Relaxed crystal structures

LiRaAs (P63/mmc), relaxed in r2SCAN+rVV10:
{"group": "P6_3/mmc", "cell": {"a": 4.678, "c": 9.174}, "sites": [["Ra", "2a", 0, 0, 0], ["Li", "2d", "1/3", "2/3", 0.75], ["As", "2c", "1/3", "2/3", 0.25]]}
